Relaxed structures: Fm-3m MgO(100) on P63/mmc SrCuAs(10-10)

4 cells of MgO(100) on 1 of SrCuAs(10-10), with [001] along [1-210]; the film is strained by +1.7% and +1.4% in the plane and −0.6% along its normal. The learned potential PET-MAD placed the film on the substrate, for up to three pairs of terminations. DFT then relaxed up to 6 Å on each side of the interface, with the rest of the substrate held and the rest of the film rigid, and the same atoms of each slab alone.

The interface (12 As, 12 Cu, 36 Mg, 36 O and 12 Sr atoms), relaxed in r2SCAN+rVV10:
108
Lattice="4.242 0 0 0 8.5123 0 0 0 56" pbc="T T F"
Cu 2.121 6.383 7.366
As 0 6.378 8.201
Sr 2.124 0.025 9.472
Sr 2.122 4.232 9.469
As 0.001 2.127 10.595
Cu 4.239 6.385 10.64
Cu 2.122 2.131 11.862
As 2.119 6.383 11.851
Sr 0 0 13.081
Sr 0 4.256 13.081
As 2.121 2.128 14.306
Cu 2.121 6.384 14.306
Cu 0 2.128 15.53
As 0 6.384 15.53
Sr 2.121 0 16.755
Sr 2.121 4.256 16.755
As 0 2.128 17.979
Cu 0 6.384 17.979
Cu 2.121 2.128 19.204
As 2.121 6.384 19.204
Sr 0 0 20.428
Sr 0 4.256 20.428
As 2.121 2.128 21.653
Cu 2.121 6.384 21.653
Cu 0 2.128 22.877
As 0 6.384 22.877
Sr 2.121 4.265 24.095
Sr 2.121 8.504 24.095
As 0 2.128 25.305
Cu 0 6.384 25.323
Cu 2.121 2.128 26.506
As 2.121 6.384 26.579
Sr 0 0.005 27.723
Sr 0 4.25 27.724
As 2.122 2.128 28.922
Cu 0.001 2.127 29.952
Mg 2.123 2.124 31.947
O 0.002 2.124 31.995
Mg 0.002 4.295 32.048
O 2.123 4.276 32.027
O 0.002 6.38 31.976
Mg 2.123 6.38 32.041
Mg 0.002 8.466 32.048
O 2.123 8.485 32.027
Mg 2.123 0.004 34.097
Mg 0.002 2.124 34.103
O 2.123 2.124 34.083
Mg 2.123 4.245 34.097
O 0.002 4.251 34.104
Mg 0.002 6.38 34.111
O 2.123 6.38 34.111
O 0.002 8.51 34.104
O 0.002 2.124 36.181
Mg 2.123 2.124 36.182
O 2.123 4.249 36.184
Mg 0.002 4.252 36.187
O 0.002 6.38 36.186
Mg 2.123 6.38 36.186
Mg 0.002 8.509 36.187
O 2.123 8.511 36.184
Mg 0.002 2.124 38.267
O 2.123 2.124 38.267
O 0.002 4.252 38.267
Mg 2.123 4.252 38.267
Mg 0.002 6.38 38.267
O 2.123 6.38 38.267
O 0.002 8.508 38.267
Mg 2.123 8.508 38.267
O 0.002 2.124 40.347
Mg 2.123 2.124 40.347
Mg 0.002 4.252 40.347
O 2.123 4.252 40.347
O 0.002 6.38 40.347
Mg 2.123 6.38 40.347
Mg 0.002 8.508 40.347
O 2.123 8.508 40.347
Mg 0.002 2.124 42.427
O 2.123 2.124 42.427
O 0.002 4.252 42.427
Mg 2.123 4.252 42.427
Mg 0.002 6.38 42.427
O 2.123 6.38 42.427
O 0.002 8.508 42.427
Mg 2.123 8.508 42.427
O 0 2.123 44.493
Mg 2.121 2.123 44.509
Mg 0 4.251 44.509
O 2.121 4.251 44.493
O 0 6.379 44.493
Mg 2.121 6.379 44.509
Mg 0 8.507 44.509
O 2.121 8.507 44.493
Mg 0.001 2.123 46.588
O 2.121 2.122 46.57
O 0 4.25 46.57
Mg 2.122 4.251 46.588
Mg 0.001 6.379 46.588
O 2.121 6.378 46.57
O 0 8.506 46.57
Mg 2.122 8.507 46.588
O 0.001 2.121 48.68
Mg 2.122 2.121 48.66
Mg 0.001 4.249 48.66
O 2.122 4.249 48.68
O 0.001 6.377 48.68
Mg 2.122 6.377 48.66
Mg 0.001 8.505 48.66
O 2.122 8.505 48.68

The strained slab of Fm-3m MgO(100) alone (36 Mg and 36 O atoms), relaxed in r2SCAN+rVV10:
72
Lattice="4.242 0 0 0 8.5123 0 0 0 30.24" pbc="T T F"
O 0.003 2.125 6.768
Mg 2.124 2.125 6.81
Mg 0.003 4.253 6.81
O 2.124 4.253 6.768
O 0.003 6.382 6.768
Mg 2.124 6.381 6.81
Mg 0.003 8.51 6.81
O 2.124 8.51 6.768
Mg 0.003 2.125 8.87
O 2.124 2.125 8.878
O 0.003 4.253 8.878
Mg 2.124 4.253 8.87
Mg 0.003 6.382 8.87
O 2.124 6.382 8.878
O 0.003 8.51 8.878
Mg 2.124 8.51 8.87
O 0.003 2.126 10.957
Mg 2.124 2.126 10.958
Mg 0.003 4.254 10.958
O 2.124 4.254 10.957
O 0.003 6.382 10.957
Mg 2.124 6.382 10.958
Mg 0.003 8.51 10.958
O 2.124 8.51 10.957
Mg 0.003 2.126 13.04
O 2.124 2.126 13.04
O 0.003 4.254 13.04
Mg 2.124 4.254 13.04
Mg 0.003 6.382 13.04
O 2.124 6.382 13.04
O 0.003 8.51 13.04
Mg 2.124 8.51 13.04
O 0.003 2.126 15.12
Mg 2.124 2.126 15.12
Mg 0.003 4.254 15.12
O 2.124 4.254 15.12
O 0.003 6.382 15.12
Mg 2.124 6.382 15.12
Mg 0.003 8.51 15.12
O 2.124 8.51 15.12
Mg 0.003 2.126 17.2
O 2.124 2.126 17.2
O 0.003 4.254 17.2
Mg 2.124 4.254 17.2
Mg 0.003 6.382 17.2
O 2.124 6.382 17.2
O 0.003 8.51 17.2
Mg 2.124 8.51 17.2
O 0.002 2.124 19.266
Mg 2.123 2.124 19.282
Mg 0.002 4.252 19.282
O 2.123 4.252 19.266
O 0.002 6.38 19.266
Mg 2.123 6.38 19.282
Mg 0.002 8.509 19.282
O 2.123 8.508 19.266
O 2.122 2.123 21.343
O 0.001 4.252 21.343
O 2.122 6.38 21.343
O 0.001 8.508 21.343
Mg 0.003 2.124 21.361
Mg 2.124 4.252 21.361
Mg 0.003 6.38 21.361
Mg 2.124 8.508 21.361
Mg 2.124 2.123 23.432
Mg 0.003 4.251 23.432
Mg 2.124 6.379 23.432
Mg 0.003 8.507 23.432
O 0.003 2.123 23.453
O 2.124 4.251 23.453
O 0.003 6.379 23.453
O 2.124 8.507 23.453
